Relaxed structures from a DFT study of an O dangling bond (backed by one Si) near the interface of SiO2 on Si0.75Ge0.25(110) strained to Si

They can include metastable forms and reference structures, such as a clean host or a free molecule. Learned potentials proposed many of the starting structures, and made any amorphous part.

A periodic cell (Ge24H5O73Si128, charge -1), relaxed in HSE06:
230
Lattice="10.8886 0 0 0 11.5491 0 -0.1192 0.8476 31.2664" pbc="T T T"
Si 1.503 4.096 0.541
Si 1.516 0.328 0.636
Si 7.966 6.088 0.629
Si 1.471 7.907 0.627
Si 7.939 2.164 0.66
Si 2.856 6.035 0.69
Si 2.736 9.884 0.715
Si 2.906 2.217 0.792
Si 6.694 4.14 0.848
Si 6.703 8.039 0.831
Si 8.063 9.946 0.791
Si 6.625 0.227 0.868
Si 0.006 0.303 2.508
Si 9.499 2.203 2.473
Si 0.015 4.125 2.453
Si 9.494 6.03 2.463
Ge 0.02 7.955 2.555
Si 9.536 9.927 2.607
Si 4.021 6.055 2.724
Si 3.989 9.909 2.704
Si 5.345 0.253 2.797
Si 4.054 2.191 2.801
Ge 5.408 4.135 2.82
Ge 5.395 7.999 2.795
Si 1.234 0.271 4.543
Si 8.16 2.196 4.47
Si 1.282 4.166 4.484
Si 8.205 6.049 4.492
Si 6.785 0.292 4.622
Ge 2.608 2.203 4.648
Si 2.665 6.051 4.61
Si 1.295 7.946 4.605
Ge 2.643 9.904 4.643
Ge 8.188 9.906 4.595
Si 6.862 4.136 4.666
Si 6.826 7.947 4.671
Si 10.85 0.245 6.508
Ge 9.465 2.171 6.481
Ge -0.021 4.154 6.491
Si 4.081 6.045 6.504
Si 9.497 6.093 6.461
Si -0.026 7.983 6.545
Si 5.459 0.258 6.561
Ge 4.076 2.21 6.59
Si 5.471 4.148 6.556
Si 5.435 7.973 6.568
Si 4.083 9.899 6.564
Si 9.511 9.89 6.576
Ge 8.123 6.065 8.417
Ge 1.346 0.267 8.468
Si 6.791 0.266 8.488
Si 2.702 2.223 8.531
Si 8.124 2.19 8.466
Si 1.334 4.108 8.476
Si 6.773 4.103 8.491
Ge 2.718 6.053 8.472
Si 1.337 7.999 8.471
Si 6.746 8.009 8.522
Si 2.74 9.873 8.499
Si 8.146 9.899 8.492
Si 9.488 2.187 10.387
Si -0.011 4.084 10.403
Si 4.077 6.089 10.428
Ge 9.545 6.064 10.391
Si 0.02 8.023 10.425
Si 9.512 9.9 10.406
Si -0.035 11.82 10.432
Ge 5.404 11.814 10.441
Si 4.009 2.202 10.464
Ge 5.416 4.125 10.457
Si 5.431 7.988 10.477
Si 4.034 9.86 10.467
Si 8.133 2.192 12.313
Si 1.319 4.101 12.344
Ge 2.677 6.067 12.35
Si 2.676 2.186 12.39
Si 6.783 4.093 12.41
Ge 8.137 6.054 12.378
Si 1.306 8.023 12.401
Si 6.743 7.993 12.435
Si 2.709 9.9 12.413
Ge 8.164 9.898 12.381
Si 1.344 11.803 12.351
Si 6.776 11.835 12.396
Ge 9.524 2.217 14.241
Si 4.056 2.169 14.293
Si 5.424 4.069 14.324
Si 0.013 4.154 14.288
Ge 4.102 6.067 14.329
Si 9.534 6.065 14.299
Ge 0.019 11.778 14.341
Si 5.418 11.823 14.314
Si -0.022 7.98 14.35
Si 5.428 8.036 14.396
Si 4.03 9.919 14.384
Si 9.486 9.86 14.371
Si 1.464 4.097 16.141
Ge 8.074 6.058 16.182
Si 6.758 11.823 16.24
Si 2.784 2.165 16.251
Ge 8.204 2.19 16.258
Si 6.743 4.088 16.254
Si 2.731 6.034 16.264
Si 8.078 9.904 16.254
Si 1.357 11.848 16.327
Ge 1.303 7.972 16.366
Si 6.684 8.021 16.398
Si 2.712 9.923 16.372
Si 9.519 5.937 18.034
Si 0.192 4.192 18.055
Si 4.126 2.177 18.198
Si 9.674 2.322 18.165
Si 5.453 4.105 18.227
Si 4.038 5.981 18.205
Si 9.412 9.966 18.164
Si 5.463 11.794 18.2
Si 10.659 7.968 18.255
Si -0.03 11.807 18.253
Si 5.274 7.948 18.386
Si 4 9.984 18.38
O 8.592 5.497 19.322
H 3.199 2.167 19.366
O 8.635 2.752 19.363
O 1.044 4.333 19.466
O 8.528 10.111 19.544
O 6.454 11.734 19.507
O 6.399 4.095 19.579
O 3.105 5.954 19.551
O 0.861 11.582 19.606
O 3.134 10.313 19.743
O 6.057 7.685 19.819
Si 7.976 4.125 19.927
Si 1.912 5.319 20.427
Si 0.289 7.921 20.542
Si 7.432 10.866 20.458
Si 1.779 10.664 20.587
O 1.107 9.247 20.948
O 1.016 6.536 20.985
H 9.86 7.965 21.194
O 6.643 9.728 21.278
Si 6.084 8.211 21.355
O 8.315 4.134 21.472
O 8.097 11.899 21.495
O 2.492 4.483 21.657
O 1.943 11.478 21.942
O 4.615 8.27 22.023
O 6.98 7.23 22.291
O 4.939 3.956 22.541
O 3.083 2.079 22.584
Si 3.347 3.656 22.729
Si 8.729 4.614 22.943
Si 7.715 0.839 22.994
O 6.621 2.019 22.959
O 9.168 6.175 23.001
Si 2.085 0.948 23.2
O 9.962 3.735 23.468
Si 8.093 7.294 23.493
O 0.713 1.713 23.626
Si 6.08 3.407 23.563
Si 4.415 8.4 23.641
O 8.396 8.88 23.652
O 9.034 1.302 23.76
O 7.351 4.385 23.777
O 7.028 11.179 23.767
O 3.205 9.325 24.037
Si 10.222 2.296 24.179
O 4.131 6.896 24.212
O 2.945 4.052 24.253
O 5.827 8.945 24.25
Si 7.23 9.732 24.415
O 2.702 11.771 24.48
O 5.351 3.256 25.007
O 7.817 6.849 25.045
O 0.742 9.967 25.02
Si 2.246 10.256 25.039
Si 3.918 3.808 25.533
Si 3.615 6.704 25.735
O 10.121 2.547 25.786
O 2.014 6.904 25.847
O 7.58 9.966 25.972
O 10.271 7.11 26.137
O 9.003 4.869 26.335
O 4.049 5.236 26.274
Si 8.796 6.473 26.281
O 3.293 2.708 26.518
O 2.967 10.095 26.541
H 6.489 12.223 26.482
O 4.361 7.823 26.611
Si 0.805 7.089 26.888
Si 9.467 3.452 26.951
Si 6.744 10.885 27.019
Si 4.066 9.252 27.314
O 5.395 10.132 27.395
O 8.114 7.036 27.637
O 8.161 2.792 27.666
O 1.408 1.353 27.816
Si 2.676 2.331 27.941
O 0.885 5.848 27.927
O 1.016 8.352 27.861
O 10.499 3.644 28.186
O 7.538 11.005 28.423
O 9.916 12.087 28.593
O 2.196 3.688 28.692
O 9.703 9.482 28.732
Si 0.813 4.523 28.799
O 3.764 1.549 28.856
O 3.8 8.81 28.874
Si 7.495 3.358 29.023
O 7.431 4.954 28.979
Si 7.434 6.553 29.003
Si 0.384 9.221 29.03
Si 0.59 12.153 28.974
O 5.968 2.867 29.132
O 5.92 7.111 29.121
Si 8.968 10.874 29.09
O 1.147 10.646 29.156
Si 4.814 2.103 29.938
Si 4.753 7.96 29.856
O 8.321 7.004 30.302
O 0.714 1.353 30.413
O 8.338 2.914 30.351
O 0.569 4.866 30.371
O 0.508 8.539 30.5
O 3.812 6.945 30.706
O 8.85 10.943 30.703
O 5.502 0.935 30.819
O 4.006 3.082 30.943
O 5.501 8.987 30.864
H 3.58 10.757 30.86
H 5.594 5.021 31.007

A periodic cell (Ge48H11O146Si256, net moment 1 μB), relaxed in HSE06:
461
Lattice="10.8886 11.5491 0 -10.8886 11.5491 0 -0.1192 0.8476 31.2664" pbc="T T T"
Si 1.511 4.097 0.553
Si -2.925 6.083 0.638
Si -9.385 11.873 0.647
Si 1.5 11.871 0.643
Si 1.511 15.642 0.559
Si -2.915 17.631 0.645
Si 2.864 6.039 0.689
Si 1.469 7.902 0.657
Si -8.156 9.883 0.73
Si 2.73 9.882 0.725
Si -2.95 13.716 0.657
Si 7.937 13.716 0.66
Si 2.86 17.587 0.69
Si 1.469 19.453 0.67
Si -4.182 8.037 0.847
Si -2.827 9.943 0.81
Si 8.068 9.943 0.818
Si -7.985 13.757 0.792
Si 2.904 13.753 0.793
Si 6.717 8.036 0.86
Si -4.261 11.776 0.869
Si 6.63 11.774 0.872
Si -4.198 15.689 0.854
Si 6.686 15.688 0.853
Si 0.004 0.307 2.52
Si -1.389 2.206 2.474
Si 0.017 4.126 2.46
Si -1.396 6.027 2.469
Si 0.002 11.854 2.517
Si -1.39 13.754 2.473
Si 0.019 15.673 2.465
Si -1.391 17.575 2.476
Ge 0.015 7.954 2.573
Si -1.351 9.927 2.618
Ge 0.016 19.504 2.583
Si -1.347 21.479 2.627
Si 4.028 6.049 2.722
Si -6.897 9.907 2.713
Si 3.989 9.906 2.71
Si 4.027 17.597 2.721
Ge -5.494 7.996 2.803
Ge 5.395 7.997 2.808
Si -5.543 11.801 2.797
Si 5.345 11.798 2.798
Si -6.838 13.735 2.802
Si 4.051 13.732 2.803
Ge -5.482 15.677 2.826
Ge 5.406 15.676 2.827
Si 1.283 4.165 4.491
Si -2.686 6.047 4.497
Si 1.235 11.819 4.549
Si -2.728 13.746 4.472
Si 8.16 13.746 4.473
Si 1.285 15.713 4.494
Si -2.685 17.596 4.501
Si 2.667 6.05 4.608
Si 1.298 7.945 4.614
Ge -2.702 9.907 4.603
Ge 2.643 9.903 4.648
Ge 8.186 9.908 4.608
Si -9.653 11.821 4.551
Si -4.102 11.842 4.623
Si 6.786 11.842 4.625
Si 2.668 17.599 4.609
Si 1.3 19.494 4.62
Si -4.061 7.947 4.678
Si 6.828 7.947 4.682
Ge -8.244 9.905 4.651
Ge -8.28 13.753 4.652
Ge 2.609 13.75 4.653
Si -4.027 15.683 4.671
Si 6.861 15.683 4.671
Si -0.038 0.244 6.514
Ge -1.423 2.169 6.483
Ge -0.022 4.153 6.495
Si 4.082 6.045 6.505
Si -1.392 6.092 6.465
Si -0.039 11.793 6.513
Ge -1.423 13.718 6.483
Ge -0.021 15.702 6.498
Si -1.391 17.641 6.468
Si 4.082 17.594 6.505
Si -5.454 7.973 6.573
Si -0.027 7.981 6.551
Si 5.434 7.973 6.575
Si -6.802 9.901 6.57
Si -1.376 9.89 6.582
Si 4.085 9.9 6.569
Si -5.428 11.809 6.564
Si 5.46 11.808 6.564
Ge -6.811 13.759 6.594
Ge 4.078 13.758 6.594
Si -5.418 15.697 6.56
Si 5.47 15.697 6.56
Si -0.027 19.53 6.555
Si -1.375 21.439 6.585
Ge -2.767 6.065 8.421
Ge -2.767 17.615 8.422
Si 1.335 4.109 8.479
Ge 2.716 6.054 8.472
Si -4.141 8.01 8.525
Si 1.337 8.001 8.474
Si 6.747 8.01 8.527
Si -8.149 9.875 8.502
Si -2.744 9.9 8.496
Si 2.739 9.875 8.502
Si 8.145 9.9 8.497
Ge -9.542 11.818 8.472
Si -4.096 11.817 8.49
Ge 1.346 11.818 8.472
Si 6.792 11.817 8.491
Si -2.764 13.74 8.468
Si 8.124 13.74 8.469
Si -8.187 13.773 8.532
Si 2.702 13.773 8.533
Si -4.114 15.653 8.493
Si 1.335 15.658 8.481
Si 6.774 15.653 8.493
Ge 2.717 17.603 8.472
Si 1.338 19.55 8.476
Si -1.4 2.189 10.389
Si -0.011 4.086 10.405
Ge -1.342 6.065 10.393
Si 4.078 6.09 10.427
Si 0.019 8.025 10.427
Si -1.376 9.903 10.409
Ge -5.485 11.816 10.442
Si -0.036 11.821 10.435
Ge 5.403 11.815 10.443
Si -1.399 13.738 10.39
Si -0.011 15.635 10.406
Ge -1.342 17.614 10.394
Si 4.078 17.639 10.427
Si 0.019 19.574 10.428
Si -1.376 21.452 10.41
Si -0.036 23.371 10.435
Si -5.459 7.989 10.478
Si 5.43 7.989 10.479
Si -6.854 9.862 10.469
Si 4.034 9.862 10.468
Si -6.879 13.753 10.464
Si 4.01 13.752 10.464
Ge -5.473 15.675 10.457
Ge 5.415 15.675 10.457
Si 1.319 4.103 12.344
Ge 2.675 6.069 12.348
Si -2.756 13.744 12.314
Si 8.133 13.744 12.313
Si 1.319 15.652 12.346
Ge 2.675 17.618 12.348
Ge -2.752 6.057 12.379
Si -4.144 7.995 12.432
Si 1.307 8.025 12.401
Si 6.745 7.995 12.433
Si -8.181 9.903 12.413
Ge -2.726 9.902 12.383
Si 2.707 9.902 12.413
Ge 8.162 9.903 12.383
Si -9.543 11.806 12.351
Si -4.113 11.839 12.398
Si 1.345 11.806 12.352
Si 6.776 11.838 12.398
Si -8.212 13.738 12.389
Si 2.676 13.737 12.39
Si -4.105 15.646 12.407
Si 6.784 15.645 12.407
Ge -2.752 17.606 12.379
Si 1.308 19.574 12.401
Ge -1.364 2.219 14.241
Ge -1.365 13.768 14.243
Si 0.011 4.157 14.287
Si -1.356 6.067 14.3
Ge 4.101 6.069 14.326
Si -0.026 7.983 14.347
Si -5.47 11.828 14.316
Ge 0.018 11.782 14.34
Si 5.418 11.828 14.316
Si -6.831 13.722 14.292
Si 4.056 13.722 14.293
Si -5.465 15.623 14.319
Si 5.423 15.622 14.319
Si 0.011 15.706 14.29
Si -1.355 17.616 14.3
Ge 4.102 17.618 14.325
Si -0.026 19.532 14.346
Ge 0.018 23.331 14.339
Si -5.462 8.038 14.389
Si 5.427 8.038 14.39
Si -6.856 9.923 14.381
Si -1.402 9.865 14.372
Si 4.032 9.922 14.381
Si -1.402 21.414 14.37
Si 1.462 4.103 16.141
Si 1.462 15.651 16.144
Ge -2.813 6.06 16.186
Si -4.131 11.828 16.243
Si 6.759 11.828 16.241
Si -8.107 13.722 16.247
Si 2.781 13.721 16.249
Si -4.146 15.641 16.248
Si 6.743 15.64 16.248
Ge -2.812 17.608 16.186
Si 2.73 6.04 16.262
Si -2.812 9.91 16.254
Si 8.077 9.91 16.252
Si -9.527 11.853 16.322
Si 1.359 11.852 16.325
Ge -2.686 13.745 16.261
Ge 8.203 13.745 16.258
Si 2.73 17.587 16.26
Si -4.201 8.022 16.385
Ge 1.303 7.975 16.359
Si 6.689 8.022 16.386
Si -8.177 9.927 16.365
Si 2.71 9.926 16.366
Ge 1.306 19.524 16.356
Si -1.371 5.941 18.041
Si -1.369 17.49 18.04
Si 0.192 4.2 18.055
Si 0.194 15.75 18.06
Si -1.216 2.332 18.164
Si 4.04 5.985 18.199
Si -0.234 7.978 18.244
Si -1.481 9.978 18.164
Si -5.435 11.797 18.199
Si -0.031 11.817 18.246
Si 5.456 11.798 18.197
Si -6.769 13.731 18.194
Si 4.121 13.731 18.194
Si -1.215 13.881 18.167
Si -5.439 15.655 18.214
Si 5.452 15.655 18.216
Si 4.041 17.533 18.196
Si -0.232 19.529 18.239
Si -1.476 21.53 18.157
Si -0.027 23.369 18.243
Si -5.608 7.948 18.363
Si 5.283 7.948 18.365
Si -6.891 9.98 18.369
Si 4.001 9.98 18.367
O -2.283 5.498 19.345
O -2.285 17.05 19.342
H -7.691 13.723 19.367
H 3.201 13.721 19.368
O -2.244 14.303 19.383
O 8.644 14.301 19.38
O 1.046 4.343 19.472
O 8.539 10.133 19.549
O -4.457 11.734 19.522
O 6.433 11.734 19.52
O 1.045 15.894 19.48
O 3.118 5.963 19.558
O -2.358 10.127 19.555
O -10.033 11.597 19.612
O 0.856 11.593 19.614
O -4.493 15.648 19.569
O 6.397 15.647 19.571
O 3.118 17.512 19.555
O -7.765 10.292 19.743
O 3.13 10.295 19.743
O -4.806 7.683 19.796
O 6.089 7.689 19.799
Si -2.917 4.124 19.923
Si -2.919 15.676 19.92
Si 1.913 5.336 20.419
Si 1.915 16.891 20.42
Si 0.282 7.928 20.522
Si -3.468 10.87 20.456
Si 7.432 10.877 20.451
Si 0.283 19.483 20.515
Si -9.118 10.663 20.567
Si 1.773 10.656 20.562
O 1.023 6.555 20.986
O 1.089 9.257 20.973
O 1.026 18.113 20.985
O 1.079 20.815 20.977
H -1.031 7.964 21.188
H -1.032 19.511 21.18
Si -4.783 8.199 21.323
Si 6.124 8.207 21.324
O -4.245 9.722 21.287
O 6.666 9.728 21.29
O -2.619 4.128 21.484
O -2.82 11.903 21.514
O 8.08 11.913 21.506
O -2.625 15.686 21.481
O 2.487 4.51 21.669
O 2.492 16.074 21.676
O -8.937 11.473 21.942
O 1.951 11.463 21.943
O -6.261 8.229 22
O 4.654 8.243 22.014
O -3.905 7.226 22.292
O -3.882 18.786 22.292
O -7.807 13.655 22.585
O 3.064 13.662 22.573
O -5.951 15.53 22.568
O 4.941 15.517 22.57
Si -7.544 15.24 22.734
Si 3.346 15.245 22.736
Si -2.172 4.608 22.938
Si -2.177 16.156 22.936
O -1.716 6.166 23.004
Si -3.208 12.384 23.006
Si 7.701 12.387 23.003
O -4.288 13.574 23.005
O 6.601 13.558 23.014
O -1.702 17.709 23.009
Si 2.051 12.543 23.132
Si -8.818 12.531 23.154
O -0.947 15.264 23.45
O -0.936 3.723 23.452
Si -2.788 7.287 23.486
Si -2.772 18.831 23.489
O 0.697 1.694 23.634
Si -6.447 8.347 23.604
Si 4.486 8.353 23.62
O -2.491 8.88 23.649
O 0.67 13.229 23.615
Si -4.817 14.973 23.593
Si 6.077 14.963 23.596
O -2.438 20.42 23.664
O -3.534 4.382 23.806
O -3.898 11.168 23.776
O 7.028 11.158 23.772
O -1.88 12.82 23.789
O 9.029 12.829 23.777
O -3.538 15.943 23.806
O -7.687 9.292 23.972
O 3.281 9.341 24
Si -0.685 2.298 24.179
O 4.112 6.892 24.219
O -5.077 8.927 24.25
Si -0.705 13.84 24.178
O 4.102 18.427 24.214
O 2.93 4.061 24.263
O 5.869 8.906 24.263
O 2.933 15.601 24.268
Si -3.671 9.72 24.407
Si 7.265 9.717 24.414
O -8.216 11.782 24.459
O 2.633 11.806 24.462
H 0.382 20.753 24.839
O 0.792 21.617 24.847
O 0.828 10.047 24.9
O -3.057 6.859 25.045
Si -8.5 10.27 24.972
Si 2.458 10.294 25.001
O -5.554 14.831 25.036
O 5.338 14.821 25.038
O -3.039 18.406 25.05
Si -6.999 15.357 25.551
Si 3.896 15.354 25.556
Si 3.602 6.708 25.749
Si 3.611 18.255 25.75
O -0.771 2.545 25.785
O -0.772 14.09 25.784
O 2.006 6.977 25.854
O 2.01 18.508 25.871
O -3.306 9.943 25.962
O 7.635 9.952 25.967
O -0.588 18.701 26.143
O -0.605 7.121 26.151
O -1.861 4.874 26.332
O 3.999 5.242 26.298
Si -2.09 6.473 26.288
O -1.818 16.435 26.342
O 4.01 16.788 26.3
Si -2.069 18.029 26.294
O -8.002 10.025 26.498
O 2.922 10.046 26.527
H -4.239 12.27 26.483
H 6.663 12.264 26.48
O -7.63 14.246 26.518
O 3.263 14.243 26.524
O -6.511 7.846 26.582
O 4.375 7.839 26.591
Si 0.805 7.057 26.93
Si -1.424 3.451 26.957
Si -4.119 10.905 26.994
Si 6.8 10.902 26.994
Si -1.418 14.996 26.961
Si 0.814 18.594 26.951
O 5.36 10.244 27.204
O -5.569 10.272 27.216
Si -6.806 9.272 27.287
Si 4.112 9.263 27.303
O -2.771 7.036 27.638
O -2.743 14.359 27.649
O -2.747 18.59 27.645
O 8.153 14.347 27.658
O -9.492 12.868 27.82
O 1.396 12.866 27.819
O 0.923 5.805 27.923
O 1.003 8.344 27.873
O 0.89 17.333 27.927
O 1.011 19.873 27.899
Si 2.666 13.846 27.958
Si -8.223 13.851 27.953
O -0.39 3.632 28.189
O -0.389 15.15 28.201
O -3.387 10.911 28.432
O 7.513 10.915 28.44
O -1.001 12.045 28.574
O 9.895 12.045 28.582
O 2.189 3.65 28.713
O -1.198 9.448 28.74
O 2.19 15.196 28.718
O -1.189 20.999 28.741
Si 0.814 4.491 28.824
O -7.031 8.875 28.844
O -7.122 13.069 28.844
O 3.767 13.061 28.847
Si 0.807 16.021 28.835
O -3.492 4.956 28.949
O 3.879 8.881 28.858
O -3.481 16.511 28.948
Si -3.465 6.553 29.004
Si -10.321 12.133 28.989
Si 0.559 12.134 28.986
Si -3.414 14.915 29.015
Si 7.475 14.91 29.018
Si -3.448 18.107 29.01
O -4.974 7.134 29.098
Si 0.366 9.199 29.065
O 1.126 10.627 29.149
Si -1.947 10.835 29.103
Si 8.953 10.836 29.113
O -4.938 14.413 29.108
O 5.953 14.4 29.109
O -4.956 18.692 29.1
Si 0.373 20.747 29.078
O 1.134 22.174 29.151
Si -6.126 7.985 29.856
Si 4.779 7.984 29.869
Si -6.076 13.638 29.933
Si 4.813 13.63 29.937
O -2.578 6.992 30.301
O -2.566 14.474 30.335
O 8.324 14.475 30.34
O -2.565 18.543 30.308
O 0.567 4.864 30.378
O -10.201 12.882 30.419
O 0.682 12.884 30.415
O 0.562 16.401 30.387
O 0.504 8.518 30.521
O 0.497 20.075 30.538
O 3.791 6.983 30.671
O -2.05 10.929 30.706
O 8.849 10.924 30.715
O 3.777 18.535 30.666
O -5.37 12.477 30.804
O 5.519 12.47 30.809
O -5.377 8.995 30.868
O 5.524 8.995 30.879
H -7.325 10.752 30.863
H 3.564 10.753 30.86
O -6.892 14.614 30.93
O 3.996 14.607 30.931
H -5.293 16.578 31.005
H 5.589 16.572 31.007
